Relaxed structures from a DFT study of these cases:
- Pd (Fm-3m)
- pseudomorphic Pd on Mg(0001)

They can include metastable forms and reference structures, such as a clean host or a free molecule. Learned potentials proposed many of the starting structures, and made any amorphous part.

Whole layers (Mg8Pd), relaxed in r2SCAN+rVV10 with the first 2 atoms held:
9
Lattice="3.1768 0 0 1.5884 2.7512 0 0 0 40" pbc="T T F"
Mg 0 0 2
Mg 3.177 1.834 4.57
Mg 0 0 7.137
Mg 3.177 1.834 9.697
Mg 0 0 12.262
Mg 3.177 1.834 14.82
Mg 0 0 17.388
Mg 3.177 1.834 20.018
Pd 0 0 21.83

Whole layers (Mg8Pd), relaxed in r2SCAN+rVV10 with the first 2 atoms held:
9
Lattice="3.1768 0 0 1.5884 2.7512 0 0 0 40" pbc="T T F"
Mg 0 0 2
Mg 3.177 1.834 4.57
Mg 0 0 7.136
Mg 3.177 1.834 9.696
Mg 0 0 12.26
Mg 3.177 1.835 14.817
Mg 3.177 0.001 17.384
Mg 3.177 1.835 20.03
Pd 1.588 0.918 21.846

Whole layers (Mg8Pd), relaxed in PBEsol with the first 2 atoms held:
9
Lattice="3.1762 0 0 1.5881 2.7507 0 0 0 39.9924" pbc="T T F"
Mg 0 0 2
Mg 3.176 1.834 4.569
Mg 0 0 7.141
Mg 3.176 1.834 9.704
Mg 0 0 12.273
Mg 3.176 1.834 14.833
Mg 0 0 17.407
Mg 3.176 1.834 20.043
Pd 0 0 21.855

Whole layers (Mg8Pd), relaxed in rev-vdW-DF2 with the first 2 atoms held:
9
Lattice="3.1893 0 0 1.5946 2.762 0 0 0 40.1572" pbc="T T F"
Mg 0 0 2.008
Mg 3.189 1.841 4.588
Mg 0 0 7.173
Mg 3.189 1.841 9.751
Mg 0 0 12.335
Mg 3.189 1.841 14.905
Mg 0 0 17.491
Mg 3.189 1.841 20.125
Pd 0 0 21.947

Whole layers (Mg8Pd), relaxed in RPBE with the first 2 atoms held:
9
Lattice="3.2301 0 0 1.6151 2.7973 0 0 0 40.6712" pbc="T T F"
Mg 0 0 2.034
Mg 3.23 1.865 4.647
Mg 0 0 7.261
Mg 3.23 1.865 9.868
Mg 0 0 12.481
Mg 3.23 1.865 15.08
Mg 0 0 17.694
Mg 3.23 1.865 20.364
Pd 0 0 22.224

Whole layers (Mg8Pd2), relaxed in PBEsol with the first 2 atoms held:
10
Lattice="3.1762 0 0 1.5881 2.7507 0 0 0 39.9924" pbc="T T F"
Mg 0 0 2
Mg 3.176 1.834 4.569
Mg 0 0 7.134
Mg 3.176 1.834 9.691
Mg 0 0 12.254
Mg 3.176 1.834 14.809
Mg 0 0 17.382
Mg 3.176 1.834 20.019
Pd 0 0 21.872
Pd 3.176 1.834 23.856

Whole layers (Mg8Pd2), relaxed in rev-vdW-DF2 with the first 2 atoms held:
10
Lattice="3.1893 0 0 1.5946 2.762 0 0 0 40.1572" pbc="T T F"
Mg 0 0 2.008
Mg 3.189 1.841 4.588
Mg 0 0 7.166
Mg 3.189 1.841 9.734
Mg 0 0 12.308
Mg 3.189 1.841 14.873
Mg 0 0 17.459
Mg 3.189 1.841 20.101
Pd 0 0 21.955
Pd 3.189 1.841 23.99

Whole layers (Mg8Pd2), relaxed in RPBE with the first 2 atoms held:
10
Lattice="3.2301 0 0 1.6151 2.7973 0 0 0 40.6712" pbc="T T F"
Mg 0 0 2.034
Mg 3.23 1.865 4.647
Mg 0 0 7.256
Mg 3.23 1.865 9.857
Mg 0 0 12.463
Mg 3.231 1.865 15.061
Mg 0.001 0 17.678
Mg 3.231 1.865 20.359
Pd 0.001 0.001 22.254
Pd 3.231 1.865 24.338

Whole layers (Mg8Pd2), relaxed in r2SCAN+rVV10 with the first 2 atoms held:
10
Lattice="3.1768 0 0 1.5884 2.7512 0 0 0 40" pbc="T T F"
Mg 0 0 2
Mg 3.177 1.834 4.57
Mg 3.177 0.001 7.132
Mg 3.177 1.836 9.687
Mg 3.177 0.002 12.246
Mg 3.177 1.837 14.802
Mg 3.177 0.003 17.373
Mg 3.177 1.837 20.005
Pd 3.177 0.003 21.859
Pd 1.588 0.92 23.892

Whole layers (Mg8Pd2), relaxed in r2SCAN+rVV10 with the first 2 atoms held:
10
Lattice="3.1768 0 0 1.5884 2.7512 0 0 0 40" pbc="T T F"
Mg 0 0 2
Mg 3.177 1.834 4.57
Mg 0 0 7.131
Mg 3.177 1.834 9.685
Mg 0 0 12.243
Mg 3.177 1.834 14.799
Mg 0 0 17.369
Mg 3.177 1.834 20.004
Pd 0 0 21.85
Pd 3.177 1.834 23.865

Whole layers (Mg8Pd2), relaxed in r2SCAN+rVV10 with the first 2 atoms held:
10
Lattice="3.1768 0 0 1.5884 2.7512 0 0 0 40" pbc="T T F"
Mg 0 0 2
Mg 3.177 1.834 4.57
Mg 1.588 2.749 7.129
Mg 3.177 1.83 9.683
Mg 1.588 2.746 12.24
Mg 3.177 1.827 14.794
Mg 1.588 2.742 17.362
Mg 3.177 1.822 20.016
Pd 1.588 0.905 21.868
Pd 3.177 1.822 23.881

Whole layers (Mg8Pd2), relaxed in r2SCAN+rVV10 with the first 2 atoms held:
10
Lattice="3.1768 0 0 1.5884 2.7512 0 0 0 40" pbc="T T F"
Mg 0 0 2
Mg 3.177 1.834 4.57
Mg 3.177 0.001 7.131
Mg 3.177 1.837 9.686
Mg 3.177 0.004 12.244
Mg 3.177 1.838 14.799
Mg 3.177 0.005 17.367
Mg 3.177 1.84 20.021
Pd 1.588 0.923 21.881
Pd 3.177 0.006 23.912

Whole layers (Mg8Pd3), relaxed in PBEsol with the first 2 atoms held:
11
Lattice="3.1762 0 0 1.5881 2.7507 0 0 0 39.9924" pbc="T T F"
Mg 0 0 2
Mg 3.176 1.834 4.569
Mg 0 0 7.14
Mg 3.176 1.834 9.702
Mg 0 0 12.271
Mg 3.176 1.833 14.83
Mg 1.588 2.75 17.407
Mg 3.176 1.833 20.036
Pd 1.588 2.75 21.915
Pd 3.176 1.833 23.879
Pd 1.588 2.75 25.741

Whole layers (Mg8Pd3, net moment 0.2 μB), relaxed in rev-vdW-DF2 with the first 2 atoms held:
11
Lattice="3.1893 0 0 1.5946 2.762 0 0 0 40.1572" pbc="T T F"
Mg 0 0 2.008
Mg 3.189 1.841 4.588
Mg 0 0 7.172
Mg 3.189 1.841 9.746
Mg 1.595 2.762 12.326
Mg 3.189 1.841 14.896
Mg 1.595 2.761 17.485
Mg 3.189 1.841 20.121
Pd 1.595 2.761 21.999
Pd 3.189 1.841 24.011
Pd 1.595 2.761 25.918

Whole layers (Mg8Pd3, net moment 0.6 μB), relaxed in RPBE with the first 2 atoms held:
11
Lattice="3.2301 0 0 1.6151 2.7973 0 0 0 40.6712" pbc="T T F"
Mg 0 0 2.034
Mg 3.23 1.865 4.647
Mg 0 0 7.263
Mg 3.23 1.865 9.87
Mg 0 0.001 12.483
Mg 3.23 1.866 15.086
Mg 3.23 0.001 17.708
Mg 3.23 1.867 20.384
Pd 3.23 0.002 22.298
Pd 3.23 1.867 24.373
Pd 3.23 0.002 26.323

Whole layers (Mg8Pd3, net moment 0.9 μB), relaxed in r2SCAN+rVV10 with the first 2 atoms held:
11
Lattice="3.1768 0 0 1.5884 2.7512 0 0 0 40" pbc="T T F"
Mg 0 0 2
Mg 3.177 1.834 4.57
Mg 3.177 0.001 7.134
Mg 3.177 1.835 9.692
Mg 3.177 0.002 12.255
Mg 3.177 1.837 14.814
Mg 3.177 0.003 17.388
Mg 3.177 1.838 20.018
Pd 3.177 0.004 21.906
Pd 1.588 0.921 23.929
Pd 3.177 1.838 25.819

Whole layers (Mg8Pd3, net moment 0.8 μB), relaxed in r2SCAN+rVV10 with the first 2 atoms held:
11
Lattice="3.1768 0 0 1.5884 2.7512 0 0 0 40" pbc="T T F"
Mg 0 0 2
Mg 3.177 1.834 4.57
Mg 3.177 0.001 7.136
Mg 3.177 1.836 9.696
Mg 3.177 0.003 12.261
Mg 3.177 1.838 14.82
Mg 3.177 0.005 17.394
Mg 3.177 1.841 20.024
Pd 3.177 0.007 21.902
Pd 1.588 0.924 23.927
Pd 3.177 0.007 25.802

Whole layers (Mg8Pd3, net moment 0.8 μB), relaxed in r2SCAN+rVV10 with the first 2 atoms held:
11
Lattice="3.1768 0 0 1.5884 2.7512 0 0 0 40" pbc="T T F"
Mg 0 0 2
Mg 3.177 1.834 4.57
Mg 1.588 2.751 7.135
Mg 3.177 1.833 9.694
Mg 0 0 12.257
Mg 3.177 1.835 14.815
Mg 3.177 0.001 17.388
Mg 3.177 1.836 20.018
Pd 3.177 0.002 21.884
Pd 3.177 1.837 23.889
Pd 3.177 0.003 25.767

Whole layers (Mg8Pd3, net moment 0.9 μB), relaxed in r2SCAN+rVV10 with the first 2 atoms held:
11
Lattice="3.1768 0 0 1.5884 2.7512 0 0 0 40" pbc="T T F"
Mg 0 0 2
Mg 3.177 1.834 4.57
Mg 1.588 2.75 7.134
Mg 3.177 1.831 9.692
Mg 1.588 2.747 12.256
Mg 3.177 1.828 14.815
Mg 1.588 2.744 17.388
Mg 3.177 1.824 20.021
Pd 1.588 2.741 21.899
Pd 3.177 1.823 23.901
Pd 1.588 0.906 25.796

Whole layers (Mg8Pd3, net moment 0.9 μB), relaxed in r2SCAN+rVV10 with the first 2 atoms held:
11
Lattice="3.1768 0 0 1.5884 2.7512 0 0 0 40" pbc="T T F"
Mg 0 0 2
Mg 3.177 1.834 4.57
Mg 1.588 2.751 7.134
Mg 3.177 1.833 9.692
Mg 1.588 2.749 12.256
Mg 3.177 1.831 14.814
Mg 1.588 2.748 17.387
Mg 3.177 1.83 20.04
Pd 1.588 0.913 21.924
Pd 3.177 1.83 23.924
Pd 1.588 2.747 25.819

Whole layers (Mg8Pd3, net moment 0.8 μB), relaxed in r2SCAN+rVV10 with the first 2 atoms held:
11
Lattice="3.1768 0 0 1.5884 2.7512 0 0 0 40" pbc="T T F"
Mg 0 0 2
Mg 3.177 1.834 4.57
Mg 1.588 2.748 7.136
Mg 3.177 1.828 9.696
Mg 1.588 2.743 12.261
Mg 3.177 1.823 14.821
Mg 1.588 2.737 17.395
Mg 3.177 1.815 20.044
Pd 1.588 0.897 21.918
Pd 3.177 1.813 23.922
Pd 1.588 0.896 25.799

Whole layers (Mg8Pd3, net moment 0.8 μB), relaxed in r2SCAN+rVV10 with the first 2 atoms held:
11
Lattice="3.1768 0 0 1.5884 2.7512 0 0 0 40" pbc="T T F"
Mg 0 0 2
Mg 3.177 1.834 4.57
Mg 1.588 2.75 7.136
Mg 3.177 1.832 9.696
Mg 1.588 2.748 12.262
Mg 3.177 1.83 14.822
Mg 1.588 2.746 17.396
Mg 3.177 1.828 20.045
Pd 1.588 0.911 21.93
Pd 1.588 2.745 23.954
Pd 1.588 0.91 25.827

Whole layers (Mg8Pd3, net moment 0.9 μB), relaxed in r2SCAN+rVV10 with the first 2 atoms held:
11
Lattice="3.1768 0 0 1.5884 2.7512 0 0 0 40" pbc="T T F"
Mg 0 0 2
Mg 3.177 1.834 4.57
Mg 1.588 2.75 7.134
Mg 3.177 1.832 9.691
Mg 1.588 2.747 12.255
Mg 3.177 1.829 14.813
Mg 1.588 2.745 17.387
Mg 3.177 1.826 20.037
Pd 1.588 0.909 21.931
Pd 1.588 2.743 23.953
Pd 3.177 1.826 25.842

Whole layers (Mg8Pd), relaxed in r2SCAN+rVV10 with the first 2 atoms held:
9
Lattice="3.1768 0 0 1.5884 2.7512 0 0 0 40" pbc="T T F"
Mg 0 0 2
Mg 3.177 1.834 4.57
Mg 0 0 7.137
Mg 3.177 1.834 9.706
Mg 0 0 12.268
Mg 3.177 1.834 14.832
Mg 0 0 17.429
Pd 3.177 1.834 19.359
Mg 0 0 21.268

Whole layers (Mg8Pd), relaxed in r2SCAN+rVV10 with the first 2 atoms held:
9
Lattice="3.1768 0 0 1.5884 2.7512 0 0 0 40" pbc="T T F"
Mg 0 0 2
Mg 3.177 1.834 4.57
Mg 1.588 2.751 7.136
Mg 3.177 1.834 9.705
Mg 1.588 2.751 12.266
Mg 3.177 1.834 14.83
Mg 1.588 2.751 17.428
Pd 3.177 1.834 19.363
Mg 1.588 0.917 21.276

Whole layers (Mg8Pd), relaxed in PBEsol with the first 2 atoms held:
9
Lattice="3.1762 0 0 1.5881 2.7507 0 0 0 39.9924" pbc="T T F"
Mg 0 0 2
Mg 3.176 1.834 4.569
Mg 0 0 7.14
Mg 3.176 1.834 9.713
Mg 0 0 12.278
Mg 3.176 1.834 14.844
Mg 0 0 17.445
Pd 3.176 1.834 19.373
Mg 0 0 21.282

Whole layers (Mg8Pd), relaxed in rev-vdW-DF2 with the first 2 atoms held:
9
Lattice="3.1893 0 0 1.5946 2.762 0 0 0 40.1572" pbc="T T F"
Mg 0 0 2.008
Mg 3.189 1.841 4.588
Mg 0 0 7.172
Mg 3.189 1.841 9.758
Mg 0 0 12.334
Mg 3.189 1.841 14.911
Mg 0 0 17.516
Pd 3.189 1.841 19.454
Mg 0 0 21.382

Whole layers (Mg8Pd), relaxed in RPBE with the first 2 atoms held:
9
Lattice="3.2301 0 0 1.6151 2.7973 0 0 0 40.6712" pbc="T T F"
Mg 0 0 2.034
Mg 3.23 1.865 4.647
Mg 0 0 7.262
Mg 3.23 1.865 9.879
Mg 0 0 12.487
Mg 3.23 1.865 15.095
Mg 0 0 17.738
Pd 3.23 1.865 19.716
Mg 0 0 21.681
